Relaxed surfaces of Mo6Ni6C (Fd-3m)

Miller indices refer to the conventional cell with roughly a = 10.8 Å. A slab's termination, or an adsorbate's site, needn't be the most stable one. Unless it was free, the lattice is the bulk crystal's, which may come from another functional.

A (311) slab (8 C, 48 Mo and 48 Ni atoms), relaxed in r2SCAN with the first 37 atoms held:
104
Lattice="7.6561 0 0 -3.828 12.6962 0 0 0 27.5491" pbc="T T F"
C 5.742 2.885 11.779
Mo 0.389 9.585 11.945
Mo 3.439 9.585 11.945
Ni 1.914 5.58 12.052
Ni 1.914 0.577 12.187
Ni 0 6.925 12.187
Ni 3.828 6.925 12.187
Ni -1.914 8.271 12.321
Mo -0.389 4.265 12.429
Mo 4.217 4.265 12.429
C 1.914 10.965 12.595
Ni 1.914 7.885 13.139
Mo -1.914 10.731 13.092
Mo 0.389 12.345 13.245
Mo 3.439 12.345 13.245
Ni 0.64 2.116 13.412
Ni 3.189 2.116 13.412
Mo 5.742 1.966 13.73
Ni 1.914 4.04 13.819
Mo 5.742 6.114 13.908
Ni 0.64 5.964 14.226
Ni 3.189 5.964 14.226
Mo -0.389 8.431 14.393
Mo 4.217 8.431 14.393
Ni 1.914 0.194 14.499
Mo 1.914 10.045 14.546
C -1.914 9.811 15.043
Mo -0.389 3.814 15.209
Mo 4.217 3.814 15.209
Ni 1.914 12.505 15.317
Ni 0 1.154 15.451
Ni 3.828 1.154 15.451
Ni 1.914 7.502 15.451
Ni 1.914 2.5 15.586
Mo -0.389 11.19 15.694
Mo 4.217 11.19 15.694
C 5.742 5.194 15.859
Ni 5.742 2.841 7.395
Ni -0.645 4.774 7.616
Ni 4.473 4.774 7.616
Mo 1.914 5.063 7.612
Mo 0.508 7.208 8.094
Mo 3.32 7.208 8.094
Ni 1.914 11.681 8.05
Mo -1.914 8.865 8.254
C 1.914 8.726 8.413
Ni -1.914 6.389 8.712
Ni -1.914 11.307 8.694
Mo 0.344 2.716 8.82
Mo 3.484 2.716 8.82
Ni -0.005 12.674 8.865
Ni 3.833 12.674 8.865
Ni 5.742 1.232 9.017
Mo 0.411 9.963 9.201
Mo 3.417 9.963 9.201
C 1.914 4.029 9.37
Ni 1.914 0.915 9.807
Mo 5.742 3.736 9.838
Mo 0.39 5.402 9.979
Mo 3.438 5.402 9.979
Ni -0.677 7.853 10.177
Ni 4.505 7.853 10.177
Mo 1.914 7.751 10.495
Ni -1.914 9.834 10.547
Mo 1.914 11.865 10.613
Ni -3.182 11.758 10.927
Ni -0.646 11.758 10.927
Mo -0.393 1.515 11.117
Mo 4.221 1.515 11.117
Ni 5.742 5.949 11.143
Mo 1.914 3.114 11.279
Mo 1.914 4.96 16.347
Ni 5.742 2.125 16.484
Mo -0.413 6.566 16.528
Mo 4.241 6.566 16.528
Ni 0.644 9.022 16.712
Ni 3.184 9.022 16.712
Mo -1.914 8.872 17.037
Mo 1.914 0.334 17.144
Ni 1.914 10.944 17.094
Ni 4.509 0.234 17.466
Ni 6.975 0.234 17.466
Mo 0.39 2.679 17.656
Mo 3.438 2.679 17.656
Mo 5.742 4.328 17.787
Ni 1.914 7.186 17.82
C 1.914 4.056 18.254
Mo -0.411 10.831 18.441
Mo 4.239 10.831 18.441
Ni -1.914 6.729 18.742
Mo 0.35 5.389 18.759
Mo 3.478 5.389 18.759
Ni -0.014 8.075 18.764
Ni 3.842 8.075 18.764
Ni 5.742 1.725 18.923
Ni 1.914 9.457 18.932
C -1.914 12.079 19.227
Mo 1.914 11.917 19.385
Mo 0.505 0.902 19.548
Mo 3.323 0.902 19.548
Ni -1.914 9.094 19.573
Mo 1.914 3.041 20.011
Ni -0.678 3.423 19.966
Ni 4.506 3.423 19.966

A (110) slab (6 C, 36 Mo and 36 Ni atoms), relaxed in r2SCAN with the first 26 atoms held:
78
Lattice="7.6561 0 0 0 10.8273 0 0 0 24.7896" pbc="T T F"
Ni 0 0 11.118
Ni 3.828 0 11.118
Mo 5.742 1.903 11.118
Ni 0.64 2.255 11.118
Ni 3.189 2.255 11.118
C 5.742 4.06 11.118
Mo 1.914 4.61 11.118
Mo 5.742 6.217 11.118
C 1.914 6.767 11.118
Ni 4.468 8.573 11.118
Ni 7.017 8.573 11.118
Mo 1.914 8.924 11.118
Ni 1.914 0.452 12.393
Ni 5.742 10.375 12.393
Mo 4.217 4.06 12.643
Mo 7.267 4.06 12.643
Mo 0.389 6.767 12.643
Mo 3.439 6.767 12.643
Ni 1.914 2.707 13.032
Ni 5.742 8.121 13.032
Mo 4.217 1.353 13.421
Mo 7.267 1.353 13.421
Mo 0.389 9.474 13.421
Mo 3.439 9.474 13.421
Ni 1.914 4.961 13.672
Ni 5.742 5.866 13.672
Ni 0.671 3.15 7.267
Ni 3.157 3.15 7.267
Ni 0 5.414 7.261
Ni 3.828 5.414 7.261
Ni 4.499 7.677 7.267
Ni 6.985 7.677 7.267
C 5.742 1.346 7.423
C 1.914 9.482 7.423
Mo 1.914 0.717 7.491
Mo 5.742 3.383 7.526
Mo 1.914 7.444 7.526
Mo 5.742 10.11 7.491
Ni 1.914 4.911 8.501
Ni 5.742 5.916 8.501
Mo 4.144 1.33 8.793
Mo 7.34 1.33 8.793
Mo 0.316 9.497 8.793
Mo 3.512 9.497 8.793
Ni 1.914 2.707 9.191
Ni 5.742 8.12 9.191
Mo 4.247 4.058 9.561
Mo 7.237 4.058 9.561
Mo 0.419 6.77 9.561
Mo 3.409 6.77 9.561
Ni 1.914 0.421 9.896
Ni 5.742 10.406 9.896
C 5.742 1.35 14.906
C 1.914 9.477 14.906
Mo 1.914 0.826 14.984
Ni 0.689 3.161 14.962
Ni 3.139 3.161 14.962
Mo 5.742 3.516 15.011
Ni 0 5.414 15.012
Ni 3.828 5.414 15.012
Mo 1.914 7.312 15.011
Ni 4.517 7.666 14.962
Ni 6.967 7.666 14.962
Mo 5.742 10.001 14.984
Mo 4.247 1.351 16.397
Mo 7.237 1.351 16.397
Mo 0.419 9.477 16.397
Mo 3.409 9.477 16.397
Ni 1.914 4.915 16.455
Ni 5.742 5.913 16.455
Ni 1.914 2.589 16.962
Mo 4.229 3.932 17.027
Mo 7.255 3.932 17.027
Mo 0.401 6.896 17.027
Mo 3.427 6.896 17.027
Ni 5.742 8.239 16.962
Ni 1.914 0.322 17.516
Ni 5.742 10.505 17.516

A (210) slab (10 C, 60 Mo and 60 Ni atoms), relaxed in r2SCAN with the first 47 atoms held:
130
Lattice="10.8273 0 0 -5.4137 12.1053 0 0 0 26.6882" pbc="T T F"
Mo 6.767 5.939 11.169
Ni -2.255 10.291 11.326
Mo 4.06 5.202 11.415
Ni 8.121 3.632 11.528
Ni 0 9.684 11.528
Mo 1.353 2.062 11.642
Ni 2.255 9.078 11.731
Mo 9.474 1.324 11.888
Ni -0.452 3.834 12.135
Mo -1.903 7.868 12.134
Mo 4.61 7.868 12.134
C 6.767 7.868 12.134
Ni -0.452 11.903 12.132
Mo 4.06 2.307 12.379
Ni 2.255 6.659 12.537
Mo 6.767 1.57 12.625
Ni 2.707 0 12.739
Ni 0 6.053 12.739
Ni -2.255 5.446 12.941
Mo 4.06 10.535 12.852
Mo -4.06 9.798 13.098
Ni 0.452 0.202 13.346
Mo 1.903 4.237 13.344
C 4.06 4.237 13.344
Mo 6.217 4.237 13.344
Ni 0.452 8.271 13.343
Mo 1.353 10.781 13.59
Ni 8.573 3.028 13.747
Mo -1.353 10.044 13.836
Ni 0 2.421 13.949
Ni 2.707 8.474 13.949
Mo 6.767 6.904 14.063
Ni 2.255 1.814 14.152
Mo 4.06 6.166 14.309
Mo 4.61 0.605 14.555
C 6.767 0.605 14.555
Mo 8.924 0.605 14.555
Ni -0.452 4.64 14.553
Ni 4.961 8.676 14.556
Mo -1.353 7.15 14.8
Mo 1.353 6.412 15.046
Ni -3.159 11.502 14.958
Ni 8.121 4.842 15.16
Ni 5.414 10.895 15.16
Mo 4.06 3.272 15.274
Ni 3.159 10.288 15.362
Mo 6.767 2.535 15.519
Ni -0.301 2.084 7.292
Ni -3.251 9.027 7.815
Ni 8.257 2.245 7.851
Mo -1.21 4.687 7.85
Mo 1.21 4.047 8.022
Ni 5.345 8.475 7.964
Ni 3.048 7.937 8.147
Mo 3.912 0.957 8.272
Ni 5.914 2.532 8.429
C -1.332 6.708 8.409
Ni 5.834 10.719 8.406
Mo 6.925 0.07 8.528
Mo 0.726 6.569 8.662
Mo 1.363 1.12 8.848
Ni 3.164 5.494 8.795
Mo 7.416 6.651 8.755
Ni 5.388 4.829 9.042
Ni -2.756 10.922 9.013
Mo 9.481 0.327 9.085
Ni 7.62 4.13 9.219
Mo 1.354 9.291 9.365
Mo -1.338 8.519 9.497
Ni -0.494 11.021 9.537
Mo -0.795 2.973 9.726
Mo 3.525 2.983 9.68
Ni 4.907 7.023 9.675
C 1.37 3.024 9.781
Mo 4.071 9.591 9.955
Ni 7.668 1.838 10.114
Mo 6.727 8.824 10.207
Ni 5.425 1.181 10.273
Ni 2.705 7.248 10.31
Mo -1.356 5.666 10.455
Ni 3.179 0.548 10.556
Mo 1.404 4.941 10.705
Ni 5.87 3.428 10.874
Mo -4.591 11.481 10.918
Mo 1.917 11.483 10.895
Ni 0.453 7.465 10.96
C 4.081 11.487 10.964
Ni 0.443 1.012 15.739
Mo -3.504 9.069 15.745
C -1.352 9.074 15.743
Ni 5.88 5.018 15.808
Mo 0.799 9.083 15.784
Mo 1.403 3.529 15.996
Mo 9.472 2.819 16.219
Ni 3.163 7.895 16.153
Ni 2.703 1.219 16.381
Ni 5.407 7.213 16.371
Mo 1.352 11.747 16.514
Ni 7.675 6.63 16.577
Mo -1.35 10.976 16.746
Mo 3.528 5.444 16.948
C 1.372 5.458 16.912
Ni 4.941 9.455 16.897
Ni 4.913 1.411 17.018
Mo -0.796 5.45 16.965
Mo 4.102 12.031 17.304
Mo -4.069 11.254 17.446
Ni 7.633 4.328 17.483
Ni 5.401 3.606 17.632
Mo -1.408 8.209 17.681
Ni 2.694 9.658 17.703
Mo 1.339 7.369 17.826
Ni 3.175 2.999 17.887
Mo 7.436 1.795 17.957
Mo 0.759 1.914 18.031
C 9.511 1.827 18.261
Ni 5.861 5.87 18.259
Mo 6.763 8.307 18.304
Ni 0.464 9.841 18.319
Mo 4.048 7.672 18.473
Ni 3.102 0.663 18.583
Mo 1.241 4.46 18.682
Ni 5.39 0.009 18.794
Ni -2.61 6.23 18.834
Mo -1.162 3.817 18.871
Ni 2.224 11.537 18.972
Mo 4.743 10.243 19.144
Mo -2.029 10.318 19.087
C -4.062 10.107 19.27
Ni -0.333 6.421 19.376

A (211) slab (10 C, 60 Mo and 60 Ni atoms), relaxed in r2SCAN with the first 58 atoms held:
130
Lattice="7.6561 0 0 0 18.7535 0 0 0 26.9431" pbc="T T F"
Ni 5.742 0 11.261
C 1.914 2.344 11.261
Ni 1.914 5.472 11.261
Ni 1.914 9.377 11.261
Ni 1.914 13.282 11.261
C 1.914 16.409 11.261
Mo 5.742 11.404 11.71
Mo 5.742 16.092 11.71
Ni 5.742 4.949 12
Ni 0.64 11.201 11.997
Ni 3.189 11.201 11.997
Mo 0.389 3.59 12.142
Mo 3.439 3.59 12.142
Mo 0.389 17.655 12.142
Mo 3.439 17.655 12.142
Ni 0 6.251 12.367
Ni 3.828 6.251 12.367
Mo 4.217 8.913 12.591
Mo 7.267 8.913 12.591
Mo 4.217 13.601 12.591
Mo 7.267 13.601 12.591
Ni 4.468 1.302 12.736
Ni 7.017 1.302 12.736
Ni 1.914 7.553 12.733
Mo 1.914 1.099 13.023
Mo 1.914 15.164 13.023
Ni 5.742 3.126 13.472
Ni 5.742 7.031 13.472
C 5.742 10.158 13.472
Ni 1.914 12.502 13.472
C 5.742 14.847 13.472
Ni 5.742 17.974 13.472
Mo 1.914 5.152 13.92
Mo 1.914 9.841 13.92
Ni 4.468 4.949 14.207
Ni 7.017 4.949 14.207
Ni 1.914 17.452 14.21
Mo 4.217 11.404 14.352
Mo 7.267 11.404 14.352
Mo 4.217 16.092 14.352
Mo 7.267 16.092 14.352
Ni 0 0 14.577
Ni 3.828 0 14.577
Mo 0.389 2.662 14.801
Mo 3.439 2.662 14.801
Mo 0.389 7.35 14.801
Mo 3.439 7.35 14.801
Ni 5.742 1.302 14.943
Ni 0.64 13.804 14.946
Ni 3.189 13.804 14.946
Mo 5.742 8.913 15.233
Mo 5.742 13.601 15.233
Ni 1.914 0.78 15.682
C 1.914 3.907 15.682
Ni 5.742 6.251 15.682
C 1.914 8.595 15.682
Ni 1.914 11.723 15.682
Ni 1.914 15.628 15.682
Ni 1.914 2.48 7.377
Ni 0.7 4.749 7.491
Ni 3.128 4.749 7.491
Mo 5.742 5.236 7.554
Ni 0.635 0.448 8.068
Ni 3.193 0.448 8.068
Mo 4.245 2.738 8.381
Mo 7.239 2.738 8.381
Mo 4.328 7.222 8.365
Mo 7.156 7.222 8.365
Ni 1.914 6.272 8.849
Mo 1.914 8.834 8.835
Ni 5.742 0.723 8.911
C 5.742 8.65 8.96
C 5.742 3.974 9.153
Ni 5.742 11.66 9.176
Ni 5.742 15.659 9.191
Mo 1.914 3.558 9.561
Ni 4.417 17.551 9.622
Ni 7.067 17.551 9.622
Ni 1.914 11.179 9.731
Mo 1.914 17.726 9.688
Mo 4.192 5.156 9.941
Mo 7.292 5.156 9.941
Mo 4.245 9.745 9.964
Mo 7.239 9.745 9.964
Ni 0.015 12.501 10.137
Ni 3.813 12.501 10.137
Mo 0.395 1.133 10.404
Mo 3.433 1.133 10.404
Ni 0.683 7.504 10.544
Ni 3.145 7.504 10.544
Ni 5.742 13.735 10.463
Mo 0.33 15.21 10.544
Mo 3.498 15.21 10.544
Mo 5.742 2.654 10.828
Mo 5.742 7.37 10.848
Mo 5.742 3.586 16.12
Mo 5.742 17.636 16.087
Mo 0.335 9.803 16.391
Mo 3.493 9.803 16.391
Ni 0.682 17.504 16.396
Ni 3.146 17.504 16.396
Ni 5.742 11.286 16.466
Mo 0.402 5.159 16.576
Mo 3.426 5.159 16.576
Ni 0.017 12.507 16.811
Ni 3.811 12.507 16.811
Mo 4.211 1.113 17.006
Mo 7.273 1.113 17.006
Mo 4.245 15.261 16.981
Mo 7.239 15.261 16.981
Mo 1.914 7.215 17.245
Ni 4.47 7.504 17.245
Ni 7.014 7.504 17.245
Ni 1.914 13.83 17.215
Mo 1.914 2.72 17.403
C 5.742 2.339 17.843
Ni 5.742 9.397 17.769
Ni 5.742 13.344 17.77
Ni 5.742 5.509 17.935
C 5.742 16.349 17.981
Mo 1.914 16.167 18.107
Ni 1.914 18.727 18.073
Mo 4.158 3.531 18.528
Mo 7.326 3.531 18.528
Mo 4.333 17.787 18.561
Mo 7.151 17.787 18.561
Ni 1.914 4.954 18.682
Mo 5.742 1.034 19.402
Ni 0.673 1.428 19.428
Ni 3.155 1.428 19.428
